Relaxed structures from a DFT study of these cases:
- a large monolayer island on the (111) surface of Cu (Fm-3m); unreconstructed, the B step (close-packed, with a triangular microfacet) and the open step along [11-2]
- the A step (close-packed, with a square microfacet) on the (111) surface of Cu (Fm-3m); unreconstructed, one layer high
- the B step (close-packed, with a triangular microfacet) on the (111) surface of Cu (Fm-3m); unreconstructed, one layer high
- the open step along [11-2] on the (111) surface of Cu (Fm-3m); unreconstructed, one layer high

They can include metastable forms, forms that only their symmetry keeps from distorting, and reference structures, such as a clean host or a free molecule. Many lattices were held, and may come from another functional.

A slab (50 Cu atoms), relaxed in PBEsol:
50
Lattice="4.3717 0 0 -1.4572 10.3043 0 0 0 24.4" pbc="T T F"
Cu 3.284 0.701 6.172
Cu 1.097 1.887 6.368
Cu 3.274 3.114 6.582
Cu 1.083 4.335 6.819
Cu 3.265 5.557 7.056
Cu 1.078 6.781 7.294
Cu -1.106 8.009 7.514
Cu 1.092 9.233 7.734
Cu 0.39 0.143 8.006
Cu 2.545 1.41 8.33
Cu 0.359 2.665 8.582
Cu 2.541 3.91 8.822
Cu 0.351 5.15 9.057
Cu 2.536 6.392 9.299
Cu 0.35 7.632 9.535
Cu 2.54 8.86 9.784
Cu 0.363 10.085 10.054
Cu 4.022 1.017 10.314
Cu 1.838 2.255 10.575
Cu -0.356 3.498 10.831
Cu 1.822 4.739 11.073
Cu -0.372 5.978 11.31
Cu 1.808 7.219 11.559
Cu -0.377 8.453 11.806
Cu 1.817 9.688 12.066
Cu 1.097 0.617 12.334
Cu 3.291 1.852 12.594
Cu 1.107 3.085 12.841
Cu 3.286 4.327 13.09
Cu 1.093 5.565 13.327
Cu 3.27 6.806 13.569
Cu 1.077 8.049 13.825
Cu -1.107 9.287 14.086
Cu 2.551 0.219 14.346
Cu 0.375 1.444 14.616
Cu 2.565 2.673 14.865
Cu 0.378 3.912 15.101
Cu 2.564 5.155 15.343
Cu 0.373 6.394 15.578
Cu 2.556 7.639 15.818
Cu 0.369 8.895 16.07
Cu 2.524 10.161 16.394
Cu 1.822 1.072 16.666
Cu 4.02 2.295 16.886
Cu 1.836 3.523 17.106
Cu -0.35 4.747 17.344
Cu 1.831 5.969 17.581
Cu -0.359 7.19 17.818
Cu 1.818 8.417 18.032
Cu -0.37 9.603 18.228

A slab (87 Cu atoms), relaxed in PBEsol:
87
Lattice="4.3717 0 0 -1.4572 12.7872 0 0 0 29.5" pbc="T T F"
Cu -0.724 10.484 6.148
Cu 1.464 11.676 6.295
Cu 0.73 0.12 6.464
Cu 2.911 1.348 6.667
Cu 0.724 2.58 6.865
Cu 2.909 3.814 7.059
Cu 0.722 5.051 7.25
Cu 2.907 6.287 7.436
Cu 0.72 7.527 7.605
Cu 2.918 8.766 7.783
Cu 0.756 9.988 7.999
Cu 2.908 11.269 8.278
Cu 0.722 12.529 8.484
Cu -0.007 0.994 8.682
Cu 2.177 2.239 8.877
Cu -0.011 3.487 9.075
Cu 2.175 4.734 9.267
Cu -0.011 5.984 9.454
Cu 2.175 7.231 9.64
Cu -0.008 8.472 9.845
Cu 2.183 9.705 10.065
Cu 0.01 10.949 10.274
Cu 2.195 12.196 10.488
Cu 1.462 0.661 10.699
Cu 3.644 1.909 10.901
Cu 1.456 3.158 11.097
Cu 3.641 4.406 11.292
Cu 1.454 5.652 11.487
Cu -0.734 6.897 11.683
Cu 1.455 8.136 11.887
Cu -0.726 9.38 12.096
Cu 1.461 10.624 12.31
Cu -0.722 11.869 12.516
Cu 2.92 0.325 12.718
Cu 0.731 1.578 12.925
Cu 2.916 2.823 13.127
Cu 0.729 4.071 13.328
Cu 2.913 5.315 13.527
Cu 0.726 6.56 13.728
Cu 2.912 7.802 13.931
Cu 0.727 9.046 14.134
Cu 2.915 10.291 14.339
Cu 0.728 11.54 14.55
Cu 0 0 14.75
Cu 2.186 1.247 14.95
Cu 0 2.496 15.161
Cu 2.187 3.741 15.366
Cu 0.003 4.985 15.569
Cu 2.189 6.227 15.772
Cu 0.002 7.473 15.973
Cu 2.186 8.716 16.172
Cu -0.002 9.964 16.373
Cu 2.183 11.209 16.575
Cu -0.006 12.462 16.782
Cu 3.636 0.919 16.984
Cu 1.454 2.164 17.19
Cu 3.641 3.407 17.404
Cu 1.46 4.651 17.613
Cu 3.648 5.89 17.817
Cu 1.461 7.135 18.013
Cu -0.727 8.381 18.208
Cu 1.458 9.63 18.403
Cu -0.73 10.879 18.599
Cu 1.452 12.126 18.801
Cu 0.719 0.591 19.012
Cu 2.905 1.839 19.226
Cu 0.732 3.083 19.435
Cu 2.922 4.316 19.655
Cu 0.74 5.557 19.86
Cu 2.925 6.803 20.046
Cu 0.739 8.053 20.233
Cu 2.925 9.3 20.425
Cu 0.737 10.548 20.623
Cu 2.921 11.793 20.818
Cu 2.193 0.259 21.016
Cu 0.007 1.519 21.222
Cu 2.158 2.799 21.501
Cu -0.004 4.022 21.717
Cu 2.195 5.26 21.895
Cu 0.007 6.501 22.064
Cu 2.192 7.737 22.25
Cu 0.005 8.973 22.441
Cu 2.191 10.208 22.635
Cu 0.003 11.44 22.833
Cu 2.185 12.667 23.036
Cu 1.451 1.111 23.205
Cu 3.639 2.303 23.352

A slab (63 Cu atoms), relaxed in PBEsol:
63
Lattice="4.3717 0 0 -1.4572 12.7872 0 0 0 24.6" pbc="T T F"
Cu 0.731 12.639 6.147
Cu 0.003 1.044 6.292
Cu 2.184 2.28 6.457
Cu -0.006 3.503 6.658
Cu 2.18 4.731 6.856
Cu -0.005 5.968 7.049
Cu 2.181 7.205 7.238
Cu -0.005 8.444 7.426
Cu 2.18 9.684 7.599
Cu 0.01 10.919 7.78
Cu 2.218 12.144 7.995
Cu 1.454 0.639 8.274
Cu 3.637 1.899 8.479
Cu 1.452 3.152 8.674
Cu 3.636 4.397 8.869
Cu 1.45 5.644 9.065
Cu -0.736 6.892 9.256
Cu 1.451 8.138 9.445
Cu -0.736 9.388 9.635
Cu 1.453 10.628 9.839
Cu -0.729 11.864 10.056
Cu 2.926 0.32 10.269
Cu 0.741 1.571 10.485
Cu 2.924 2.819 10.694
Cu 0.734 4.069 10.897
Cu 2.919 5.312 11.089
Cu 0.73 6.564 11.284
Cu 2.911 7.808 11.476
Cu 0.721 9.057 11.671
Cu 2.906 10.3 11.879
Cu 0.723 11.544 12.086
Cu 0 0 12.3
Cu 2.191 1.243 12.514
Cu 0.008 2.487 12.721
Cu 2.194 3.731 12.929
Cu 0.003 4.98 13.124
Cu 2.185 6.223 13.316
Cu -0.004 7.475 13.511
Cu 2.18 8.718 13.703
Cu -0.009 9.968 13.906
Cu 2.174 11.216 14.115
Cu -0.011 12.468 14.331
Cu 3.644 0.923 14.544
Cu 1.461 2.159 14.761
Cu 3.651 3.399 14.965
Cu 1.464 4.649 15.155
Cu 3.651 5.895 15.344
Cu 1.465 7.144 15.535
Cu -0.721 8.39 15.731
Cu 1.463 9.635 15.926
Cu -0.723 10.889 16.121
Cu 1.46 12.148 16.326
Cu 0.697 0.643 16.605
Cu 2.905 1.868 16.82
Cu 0.734 3.104 17.001
Cu 2.92 4.344 17.174
Cu 0.733 5.582 17.362
Cu 2.92 6.82 17.551
Cu 0.735 8.056 17.744
Cu 2.921 9.284 17.942
Cu 0.731 10.508 18.143
Cu 2.912 11.743 18.308
Cu 2.183 0.149 18.453
